Relaxed structures: Pnnm OsP2(101) on Fd-3m Ge(110)

2 cells of OsP2(101) on 3 of Ge(110), with [10-1] along [001]; the film is strained by +1.8% and −3.6% in the plane and +0.4% along its normal. The learned potential PET-MAD placed the film on the substrate, for up to three pairs of terminations. DFT then relaxed up to 6 Å on each side of the interface, with the rest of the substrate held and the rest of the film rigid, and the same atoms of each slab alone.

The interface (66 Ge, 6 H, 36 Os and 72 P atoms), relaxed in r2SCAN+rVV10:
180
Lattice="0 5.658 0 -12.0024 0 0 0 0 57.6" pbc="T T F"
H -11.991 1.942 6.624
H -7.991 1.942 6.624
H -3.99 1.942 6.624
H -10.001 5.136 6.62
H -6 5.136 6.62
H -1.999 5.136 6.62
Ge -11.999 2.852 7.866
Ge -7.998 2.852 7.866
Ge -3.997 2.852 7.866
Ge -9.998 4.229 7.866
Ge -5.997 4.229 7.866
Ge -1.997 4.229 7.866
Ge -9.998 0.001 9.837
Ge -5.998 0.001 9.837
Ge -1.997 0.001 9.837
Ge -11.998 1.418 9.837
Ge -7.998 1.418 9.837
Ge -3.997 1.418 9.837
Ge -12.001 2.829 11.84
Ge -8 2.829 11.84
Ge -3.999 2.829 11.84
Ge -9.999 4.246 11.839
Ge -5.999 4.246 11.839
Ge -1.998 4.246 11.839
Ge -10.002 0 13.84
Ge -6.001 0 13.84
Ge -2 0 13.84
Ge -8.002 1.415 13.84
Ge -4.001 1.415 13.84
Ge 0 1.415 13.84
Ge -8.002 2.829 15.841
Ge -4.001 2.829 15.841
Ge 0 2.829 15.841
Ge -10.002 4.244 15.841
Ge -6.001 4.244 15.841
Ge -2 4.244 15.841
Ge -10.002 0 17.841
Ge -6.001 0 17.841
Ge -2 0 17.841
Ge -8.002 1.415 17.841
Ge -4.001 1.415 17.841
Ge 0 1.415 17.841
Ge -8.002 2.829 19.841
Ge -4.001 2.829 19.841
Ge 0 2.829 19.841
Ge -10.002 4.244 19.841
Ge -6.001 4.244 19.841
Ge -2 4.244 19.841
Ge -10.002 0 21.842
Ge -6.001 0 21.842
Ge -2 0 21.842
Ge -8.002 1.415 21.842
Ge -4.001 1.415 21.842
Ge 0 1.415 21.842
Ge -7.979 2.835 23.846
Ge -0.016 2.833 23.838
Ge -10.018 4.244 23.833
Ge -6.001 4.241 23.842
Ge -2.003 4.229 23.831
Ge -4.019 2.808 23.869
Ge -9.994 0.161 25.699
Ge -4.04 1.265 25.808
Ge -7.953 1.421 25.845
Ge -1.99 5.647 25.82
Ge -0.038 1.505 25.9
Ge -6.025 5.509 25.925
Ge -9.794 4.432 27.612
Ge -11.908 3.168 27.801
Ge -3.924 2.532 27.868
Ge -8.149 2.633 27.941
Ge -2.217 4.304 27.883
Ge -6.101 4.034 27.987
P -9.59 5.401 29.773
P -3.451 5.367 29.757
P -11.084 2.504 29.867
P -5.047 2.584 30.07
Os -8.82 1.913 30.292
Os -2.851 1.881 30.332
Os -5.755 4.736 30.341
Os -11.78 4.67 30.438
P -6.652 1.156 30.535
P -0.611 1.149 30.626
P -8.008 4.053 30.649
P -1.98 4.011 30.747
P -9.587 1.213 32.384
P -3.6 1.22 32.409
P -11.025 4.031 32.438
P -5.032 4.061 32.437
Os -11.829 0.566 32.846
Os -5.805 0.577 32.838
Os -8.8 3.385 32.842
Os -2.811 3.383 32.872
P -6.589 2.717 33.258
P -0.587 2.712 33.275
P -8.041 5.553 33.251
P -2.033 5.551 33.268
P -9.583 2.665 34.969
P -3.582 2.665 34.969
P -11.047 5.504 34.975
P -5.046 5.504 34.975
Os -11.817 2.001 35.395
Os -5.816 2.001 35.395
Os -8.814 4.83 35.395
Os -2.813 4.83 35.395
P -8.048 1.337 35.822
P -2.047 1.337 35.822
P -6.581 4.153 35.815
P -0.58 4.153 35.815
P -11.047 1.256 37.525
P -5.046 1.256 37.525
P -9.583 4.075 37.518
P -3.582 4.075 37.518
Os -8.814 0.582 37.944
Os -2.813 0.582 37.944
Os -11.817 3.411 37.945
Os -5.816 3.411 37.945
P -8.048 2.747 38.372
P -2.047 2.747 38.372
P -6.581 5.563 38.364
P -0.58 5.563 38.364
P -11.047 2.666 40.074
P -5.046 2.666 40.074
P -9.583 5.485 40.068
P -3.582 5.485 40.068
Os -8.814 1.992 40.494
Os -2.813 1.992 40.494
Os -11.817 4.821 40.495
Os -5.816 4.821 40.495
P -6.581 1.315 40.914
P -0.58 1.315 40.914
P -8.048 4.156 40.921
P -2.047 4.156 40.921
P -9.583 1.236 42.617
P -3.582 1.236 42.617
P -11.047 4.076 42.624
P -5.046 4.076 42.624
Os -11.817 0.573 43.044
Os -5.816 0.573 43.044
Os -8.814 3.402 43.043
Os -2.813 3.402 43.043
P -6.581 2.725 43.464
P -0.58 2.725 43.464
P -8.048 5.566 43.471
P -2.047 5.566 43.471
P -9.583 2.646 45.167
P -3.582 2.646 45.167
P -11.047 5.486 45.173
P -5.046 5.486 45.173
Os -11.817 1.983 45.593
Os -5.816 1.983 45.593
Os -8.814 4.812 45.593
Os -2.813 4.812 45.593
P -8.048 1.318 46.02
P -2.047 1.318 46.02
P -6.581 4.135 46.013
P -0.58 4.135 46.013
P -11.036 1.275 47.708
P -5.035 1.275 47.708
P -9.595 4.102 47.702
P -3.594 4.102 47.702
Os -8.824 0.594 48.114
Os -2.823 0.594 48.114
Os -11.809 3.424 48.113
Os -5.808 3.424 48.113
P -8.043 2.77 48.529
P -2.041 2.77 48.529
P -6.589 5.599 48.527
P -0.588 5.599 48.527
P -9.61 0.01 50.452
P -3.609 0.01 50.452
P -11.024 2.841 50.452
P -5.022 2.841 50.452
Os -8.738 2.163 50.563
Os -2.737 2.163 50.563
Os -11.897 4.995 50.563
Os -5.895 4.995 50.563
P -6.61 1.434 51.004
P -0.609 1.434 51.004
P -8.024 4.261 50.996
P -2.023 4.261 50.996

The strained slab of Pnnm OsP2(101) alone (36 Os and 72 P atoms), relaxed in r2SCAN+rVV10:
108
Lattice="0 5.658 0 -12.0024 0 0 0 0 34.56" pbc="T T F"
P -11.03 2.482 6.716
P -5.028 2.481 6.716
P -9.611 5.31 6.715
P -3.61 5.31 6.715
Os -8.899 1.753 7.149
Os -2.898 1.753 7.149
Os -11.742 4.582 7.15
Os -5.74 4.582 7.15
P -6.613 1.083 7.348
P -0.612 1.083 7.348
P -8.026 3.912 7.348
P -2.025 3.912 7.347
P -9.613 1.191 9.21
P -3.612 1.191 9.21
P -11.027 4.021 9.211
P -5.026 4.021 9.211
Os -11.835 0.54 9.638
Os -5.834 0.54 9.638
Os -8.805 3.368 9.638
Os -2.804 3.368 9.638
P -6.588 2.696 10.047
P -0.587 2.696 10.047
P -8.05 5.525 10.049
P -2.049 5.525 10.049
P -9.588 2.639 11.752
P -3.587 2.639 11.752
P -11.051 5.479 11.758
P -5.05 5.479 11.758
Os -11.821 1.976 12.178
Os -5.82 1.976 12.178
Os -8.819 4.805 12.178
Os -2.818 4.805 12.178
P -8.053 1.311 12.605
P -2.052 1.311 12.605
P -6.586 4.128 12.598
P -0.584 4.128 12.598
P -11.051 1.231 14.308
P -5.05 1.231 14.308
P -9.588 4.049 14.301
P -3.587 4.049 14.301
Os -8.819 0.557 14.727
Os -2.818 0.557 14.727
Os -11.821 3.386 14.728
Os -5.82 3.386 14.728
P -6.586 5.538 15.147
P -0.584 5.538 15.147
P -8.053 2.721 15.155
P -2.052 2.721 15.155
P -11.051 2.64 16.857
P -5.05 2.64 16.857
P -9.588 5.459 16.851
P -3.587 5.459 16.851
Os -8.819 1.967 17.277
Os -2.818 1.967 17.277
Os -11.821 4.796 17.277
Os -5.82 4.796 17.277
P -6.586 1.29 17.697
P -0.584 1.29 17.697
P -8.053 4.131 17.704
P -2.052 4.131 17.704
P -9.588 1.211 19.4
P -3.587 1.211 19.4
P -11.051 4.05 19.407
P -5.05 4.05 19.407
Os -11.821 0.547 19.827
Os -5.82 0.547 19.827
Os -8.819 3.377 19.826
Os -2.818 3.377 19.826
P -6.586 2.7 20.246
P -0.584 2.7 20.246
P -8.053 5.541 20.254
P -2.052 5.541 20.254
P -9.588 2.621 21.95
P -3.587 2.621 21.95
P -11.051 5.46 21.956
P -5.05 5.46 21.956
Os -11.821 1.957 22.376
Os -5.82 1.957 22.376
Os -8.819 4.787 22.376
Os -2.818 4.787 22.376
P -8.053 1.293 22.803
P -2.052 1.293 22.803
P -6.586 4.109 22.796
P -0.584 4.109 22.796
P -11.041 1.25 24.491
P -5.039 1.25 24.491
P -9.599 4.077 24.485
P -3.598 4.077 24.485
Os -8.828 0.568 24.897
Os -2.827 0.568 24.897
Os -11.813 3.398 24.896
Os -5.812 3.398 24.896
P -8.047 2.744 25.312
P -2.046 2.744 25.312
P -6.594 5.574 25.31
P -0.593 5.574 25.31
P -11.028 2.816 27.235
P -5.027 2.816 27.235
P -9.615 5.643 27.235
P -3.614 5.643 27.235
Os -8.742 2.137 27.346
Os -2.741 2.137 27.346
Os -11.901 4.969 27.346
Os -5.9 4.969 27.346
P -6.614 1.409 27.787
P -0.613 1.409 27.787
P -8.028 4.236 27.779
P -2.027 4.236 27.779
